Relaxed structures: P4/nmm CaHCl(001) on C2/c K2PaF7(11-1)

4 cells of CaHCl(001) on 1 of K2PaF7(11-1), with [010] along [1-10]; the film is strained by +2.5% and −3.0% in the plane and +0.8% along its normal. The learned potential PET-MAD placed the film on the substrate, for up to three pairs of terminations. DFT then relaxed up to 6 Å on each side of the interface, with the rest of the substrate held and the rest of the film rigid, and the same atoms of each slab alone.

The interface (24 Ca, 24 Cl, 56 F, 24 H, 16 K and 8 Pa atoms), relaxed in r2SCAN+rVV10:
152
Lattice="7.5545 0 0 -0.4134 7.6316 0 0 0 56" pbc="T T F"
F 4.287 6.235 7.321
K 4.046 1.596 8.078
F 5.423 3.893 8.351
F 6.313 0.348 8.48
F -0.166 5.645 8.754
Pa 5.31 5.954 9.149
F 3.152 4.704 9.622
F 2.118 2.27 9.737
F 3.69 7.2 9.914
K 7.053 2.423 9.982
F 4.568 2.077 10.63
K 1.288 6.794 10.719
F 6.252 6.894 10.912
F 5.32 4.502 10.977
F 0.99 4.173 11.275
Pa 3.043 3.405 11.428
F 2.31 1.35 12.12
F 3.141 5.39 12.364
K 4.892 0.185 12.592
F 7.223 1.72 12.612
F 4.361 2.974 13.125
K 6.694 4.5 13.193
F 0.48 6.922 13.386
F 1.75 3.325 13.636
Pa 1.004 1.268 14.296
F 3.026 0.514 14.406
F 6.392 0.196 14.796
F 4.934 5.459 14.93
K 2.329 5.5 15.073
F 7.086 2.596 15.155
F -0.184 5.137 15.771
K 4.572 2.233 15.852
F 1.968 2.274 15.996
F 0.509 7.537 16.129
F 3.875 7.219 16.52
Pa 5.898 6.465 16.63
F 5.151 4.408 17.289
F 6.422 0.811 17.539
K 0.251 3.242 17.705
F 2.566 4.761 17.765
F -0.314 6.005 18.284
K 2.001 7.524 18.344
F 3.797 2.322 18.51
F 4.655 6.358 18.76
Pa 3.908 4.3 19.419
F 5.93 3.546 19.529
F 1.742 3.229 19.92
F 0.697 0.86 20.053
K 5.647 0.901 20.197
F 2.436 5.628 20.278
F 3.133 0.538 20.894
K -0.078 5.265 20.976
F 4.872 5.306 21.119
F 3.827 2.938 21.253
F 7.193 2.62 21.643
Pa 1.661 1.866 21.753
F 0.501 7.44 22.413
F 1.76 3.84 22.667
F 5.891 0.105 22.827
K 3.172 6.255 22.868
F 3.006 1.416 23.409
K 5.339 2.975 23.407
F 6.641 5.372 23.629
F 0.431 1.764 23.875
Pa 6.776 7.343 24.519
F 1.266 6.602 24.688
F 3.715 4.161 25.005
F 5.672 1.128 25.201
F 4.62 6.432 25.215
K 1.089 4.021 25.429
F 6.093 3.532 26.039
K 3.101 0.673 26.085
F 0.513 0.787 26.221
F 6.751 5.934 26.297
Pa 4.623 4.841 26.896
F 2.729 5.772 27.039
F 3.379 3.104 27.265
K 6.042 1.419 27.659
F 5.08 6.559 28.174
F 5.516 3.737 28.608
Cl 3.802 1.277 29.938
Cl 0.135 1.352 30.046
Cl -0.066 5.246 30.062
Cl 3.428 5.157 30.092
Ca 5.572 3.314 31.02
Ca 5.378 7.04 31.07
Ca 1.796 3.281 31.242
Ca 1.618 7.072 31.241
H 5.689 1.353 32.387
H -0.116 3.272 32.444
H 3.722 3.252 32.438
H 5.472 5.17 32.411
H 1.929 1.357 32.481
H 1.706 5.167 32.527
H -0.313 7.091 32.463
H 3.524 7.074 32.46
Ca 3.825 1.349 33.763
Ca 0.002 1.356 33.755
Ca -0.201 5.172 33.765
Ca 3.606 5.161 33.778
Cl 1.809 3.252 34.831
Cl 5.587 3.252 34.831
Cl 1.603 7.068 34.831
Cl 5.38 7.068 34.831
Cl 0.025 1.345 36.899
Cl 3.802 1.345 36.899
Cl -0.181 5.161 36.899
Cl 3.596 5.161 36.899
Ca 1.81 3.253 37.97
Ca 5.588 3.253 37.97
Ca 1.603 7.069 37.97
Ca 5.381 7.069 37.97
H 1.911 1.347 39.299
H 5.688 1.347 39.299
H -0.078 3.249 39.297
H 3.7 3.249 39.297
H 1.704 5.163 39.299
H 5.481 5.163 39.299
H -0.284 7.065 39.297
H 3.493 7.065 39.297
Ca 0.024 1.344 40.626
Ca 3.801 1.344 40.626
Ca -0.183 5.159 40.626
Ca 3.594 5.159 40.626
Cl 1.809 3.252 41.696
Cl 5.587 3.252 41.696
Cl 1.603 7.068 41.696
Cl 5.38 7.068 41.696
Cl 0.025 1.345 43.764
Cl 3.802 1.345 43.764
Cl -0.181 5.161 43.764
Cl 3.596 5.161 43.764
Ca 1.803 3.258 44.836
Ca 5.58 3.258 44.836
Ca 1.596 7.074 44.836
Ca 5.373 7.074 44.836
H 1.909 1.352 46.154
H 5.687 1.352 46.154
H -0.085 3.254 46.154
H 3.692 3.254 46.154
H 1.703 5.168 46.154
H 5.48 5.168 46.154
H -0.292 7.07 46.154
H 3.485 7.07 46.154
Ca 0.022 1.35 47.464
Ca 3.8 1.35 47.464
Ca -0.184 5.165 47.464
Ca 3.593 5.165 47.464
Cl 1.806 3.261 48.628
Cl 5.583 3.261 48.628
Cl 1.599 7.077 48.628
Cl 5.377 7.077 48.628

The strained slab of P4/nmm CaHCl(001) alone (24 Ca, 24 Cl and 24 H atoms), relaxed in r2SCAN+rVV10:
72
Lattice="7.5545 0 0 -0.4134 7.6316 0 0 0 32" pbc="T T F"
Cl -0.036 1.125 6.672
Cl 3.739 1.128 6.673
Cl -0.248 4.938 6.676
Cl 3.525 4.95 6.678
Ca 1.751 3.025 7.834
Ca 5.529 3.028 7.835
Ca 1.546 6.84 7.833
Ca 5.323 6.845 7.836
H 1.854 1.117 9.145
H 5.63 1.118 9.146
H -0.139 3.027 9.147
H 3.638 3.027 9.145
H 1.645 4.931 9.148
H 5.423 4.933 9.147
H -0.345 6.842 9.146
H 3.432 6.843 9.146
Ca -0.033 1.117 10.461
Ca 3.742 1.119 10.459
Ca -0.241 4.933 10.46
Ca 3.536 4.934 10.461
Cl 1.752 3.023 11.532
Cl 5.529 3.023 11.532
Cl 1.545 6.839 11.532
Cl 5.323 6.839 11.532
Cl -0.032 1.117 13.599
Cl 3.745 1.117 13.599
Cl -0.239 4.933 13.599
Cl 3.539 4.933 13.599
Ca 1.753 3.025 14.67
Ca 5.53 3.025 14.67
Ca 1.546 6.841 14.67
Ca 5.324 6.841 14.67
H 1.854 1.118 15.999
H 5.631 1.118 15.999
H -0.135 3.021 15.998
H 3.643 3.021 15.998
H 1.647 4.934 15.999
H 5.424 4.934 15.999
H -0.342 6.837 15.998
H 3.436 6.837 15.998
Ca -0.033 1.115 17.326
Ca 3.744 1.115 17.326
Ca -0.24 4.931 17.326
Ca 3.537 4.931 17.326
Cl 1.752 3.023 18.397
Cl 5.529 3.023 18.397
Cl 1.545 6.839 18.397
Cl 5.323 6.839 18.397
Cl -0.032 1.117 20.464
Cl 3.745 1.117 20.464
Cl -0.239 4.933 20.464
Cl 3.539 4.933 20.464
Ca 1.745 3.029 21.537
Ca 5.523 3.029 21.537
Ca 1.539 6.845 21.537
Ca 5.316 6.845 21.537
H 1.852 1.123 22.855
H 5.63 1.123 22.855
H -0.142 3.025 22.855
H 3.635 3.025 22.855
H 1.646 4.939 22.855
H 5.423 4.939 22.855
H -0.349 6.841 22.855
H 3.428 6.841 22.855
Ca -0.035 1.121 24.165
Ca 3.742 1.121 24.165
Ca -0.242 4.937 24.165
Ca 3.536 4.937 24.165
Cl 1.749 3.033 25.328
Cl 5.526 3.033 25.328
Cl 1.542 6.848 25.328
Cl 5.319 6.848 25.328
